Relaxed structures: I41/amd Sn(100) on Pm-3m PrMg(100)

5 cells of Sn(100) on 6 of PrMg(100), with [01-2] along [012]; the film is strained by +1.8% and −3.1% in the plane and +1.2% along its normal. The learned potential PET-MAD placed the film on the substrate, for up to three pairs of terminations. DFT then relaxed up to 6 Å on each side of the interface, with the rest of the substrate held and the rest of the film rigid, and the same atoms of each slab alone.

The interface (Mg18Pr18Sn40), relaxed in r2SCAN+rVV10:
76
Lattice="3.9095 7.8189 0 -7.8189 7.8189 0 0 0 35.84" pbc="T T F"
Mg -1.953 5.856 7.103
Mg 1.957 5.856 7.103
Mg -5.862 9.766 7.103
Mg -1.953 9.766 7.103
Mg 1.957 9.766 7.103
Mg -1.953 13.675 7.103
Pr 0 3.906 9.137
Pr -3.909 7.815 9.137
Pr 0 7.815 9.137
Pr -3.909 11.725 9.137
Pr 0 11.725 9.137
Pr -3.909 15.634 9.137
Mg -1.954 5.86 11.156
Mg 1.955 5.86 11.156
Mg -5.864 9.769 11.156
Mg -1.954 9.769 11.156
Mg 1.955 9.769 11.156
Mg -1.954 13.678 11.156
Pr -0.062 3.843 13.05
Pr -0.017 7.856 13.011
Pr -3.928 11.71 13.011
Pr -3.862 3.94 13.124
Pr -3.939 7.751 13.136
Pr -7.724 7.875 13.116
Mg -1.796 5.93 14.929
Mg 1.93 5.891 14.984
Mg 1.901 9.612 15.016
Mg -1.989 9.86 14.988
Mg -5.76 9.889 15.07
Mg -2.106 13.518 15.053
Pr -3.682 4.115 16.936
Pr -3.987 7.666 16.882
Pr -0.171 3.735 16.999
Pr -7.626 7.845 17.236
Pr -0.293 8.034 17.197
Pr -3.498 11.4 17.633
Sn 1.983 5.746 17.844
Sn -1.851 2.049 19.199
Sn -1.96 5.761 19.28
Sn -5.295 5.934 19.329
Sn -5.652 9.208 19.37
Sn -2.711 8.695 19.685
Sn -0.743 10.746 19.738
Sn 0.884 3.964 20.011
Sn 0.69 7.306 20.073
Sn -4.067 13.027 20.372
Sn -1.226 2.13 22.284
Sn -1.977 5.22 22.356
Sn -5.226 6.373 22.427
Sn -6.009 9.434 22.386
Sn 3.477 7.002 22.607
Sn -2.826 8.226 22.558
Sn -0.507 11.239 22.601
Sn 1.09 5.032 22.738
Sn -3.554 11.22 22.707
Sn 0.196 8.144 22.759
Sn -1.258 2.404 25.59
Sn 1.146 4.33 25.591
Sn -2.04 5.532 25.59
Sn -5.11 5.894 25.591
Sn 3.434 7.095 25.59
Sn 0.364 7.458 25.591
Sn -2.822 8.659 25.59
Sn -5.891 9.022 25.591
Sn -0.418 10.586 25.591
Sn -3.603 11.787 25.59
Sn -1.209 2.054 28.55
Sn 1.107 4.692 28.55
Sn -1.991 5.181 28.55
Sn -5.149 6.255 28.55
Sn 0.325 7.819 28.55
Sn -2.773 8.309 28.55
Sn -5.93 9.383 28.55
Sn -0.457 10.947 28.55
Sn -3.555 11.436 28.55
Sn -4.337 14.564 28.55

The strained slab of I41/amd Sn(100) alone (Sn40), relaxed in r2SCAN+rVV10:
40
Lattice="3.9095 7.8189 0 -7.8189 7.8189 0 0 0 22.4" pbc="T T F"
Sn -1.281 2.116 6.69
Sn 1.055 4.7 6.689
Sn -2.063 5.243 6.69
Sn -5.2 6.263 6.689
Sn 0.273 7.827 6.689
Sn -2.845 8.371 6.69
Sn -5.982 9.391 6.689
Sn -0.509 10.955 6.689
Sn -3.626 11.498 6.69
Sn -4.408 14.626 6.69
Sn -1.273 2.266 9.665
Sn 1.05 4.55 9.664
Sn -2.055 5.394 9.665
Sn -5.205 6.114 9.664
Sn 3.418 6.958 9.665
Sn 0.268 7.678 9.664
Sn -2.837 8.521 9.665
Sn -5.987 9.242 9.664
Sn -0.513 10.805 9.664
Sn -3.619 11.649 9.665
Sn -1.311 2.443 12.679
Sn 1.092 4.37 12.68
Sn -2.093 5.571 12.679
Sn -5.163 5.933 12.68
Sn 3.38 7.134 12.679
Sn 0.31 7.497 12.68
Sn -2.875 8.698 12.679
Sn -5.945 9.061 12.68
Sn -0.472 10.625 12.68
Sn -3.657 11.826 12.679
Sn -1.263 2.093 15.64
Sn 1.053 4.731 15.64
Sn -2.045 5.22 15.64
Sn -5.202 6.295 15.64
Sn 0.271 7.858 15.64
Sn -2.826 8.348 15.64
Sn -5.984 9.422 15.64
Sn -0.51 10.986 15.64
Sn -3.608 11.475 15.64
Sn -4.39 14.603 15.64

The interface (Mg18Pr18Sn40), relaxed in r2SCAN+rVV10:
76
Lattice="3.9095 7.8189 0 -7.8189 7.8189 0 0 0 33.6" pbc="T T F"
Pr -0.004 3.908 6.521
Pr -3.913 7.817 6.521
Pr -0.004 7.817 6.521
Pr 3.906 7.817 6.521
Pr -3.913 11.727 6.521
Pr -0.004 11.727 6.521
Mg -1.956 5.864 8.402
Mg 1.954 5.864 8.402
Mg -5.865 9.773 8.402
Mg -1.956 9.773 8.402
Mg 1.953 9.773 8.402
Mg -1.956 13.683 8.402
Pr -0.004 3.911 10.406
Pr -3.913 7.82 10.406
Pr -0.004 7.82 10.406
Pr 3.906 7.82 10.406
Pr -3.913 11.729 10.406
Pr -0.004 11.729 10.406
Mg -1.976 2.26 12.292
Mg -5.83 9.905 12.349
Mg -1.95 5.694 12.422
Mg -2.019 9.966 12.443
Mg 1.997 5.476 12.506
Mg -2.029 13.44 12.524
Pr 0.093 7.889 13.732
Pr 3.784 7.862 13.783
Pr -3.94 7.763 14.294
Pr -0.025 3.71 14.63
Pr -3.842 4.032 14.667
Pr -4.067 11.275 14.858
Mg -2.468 13.845 15.83
Mg 1.96 6.113 15.89
Mg -1.434 6.39 15.991
Mg -1.531 9.431 16.107
Mg 1.801 9.124 16.227
Mg -6.324 9.04 16.312
Sn -3.912 6.036 17.567
Sn -5.654 11.736 17.88
Sn -3.91 9.003 18.011
Sn -2.412 11.767 17.976
Sn 0.625 10.916 18.201
Sn -0.702 5.111 18.388
Sn -0.222 2.084 18.466
Sn -6.799 7.053 18.567
Sn -0.906 8.15 18.578
Sn 1.933 7.066 18.674
Sn -5.386 12.31 21.115
Sn -4.523 9.242 21.181
Sn 0.817 10.867 21.235
Sn -2.192 11.258 21.157
Sn -0.636 4.898 21.343
Sn -3.854 6.119 21.259
Sn 0.242 1.85 21.351
Sn 1.65 7.892 21.429
Sn -1.458 7.99 21.397
Sn -2.98 14.242 21.407
Sn 0.101 2.276 24.329
Sn -0.681 5.403 24.329
Sn -3.751 5.766 24.33
Sn -6.936 6.967 24.329
Sn 1.722 7.33 24.33
Sn -1.463 8.531 24.329
Sn -4.533 8.893 24.33
Sn 0.94 10.457 24.33
Sn -2.245 11.658 24.329
Sn -5.315 12.021 24.33
Sn 0.149 1.925 27.29
Sn -0.633 5.053 27.29
Sn -3.79 6.127 27.29
Sn 1.683 7.691 27.29
Sn -1.415 8.18 27.29
Sn -4.572 9.255 27.29
Sn 0.901 10.818 27.29
Sn -2.196 11.308 27.29
Sn -5.354 12.382 27.29
Sn -2.978 14.435 27.29
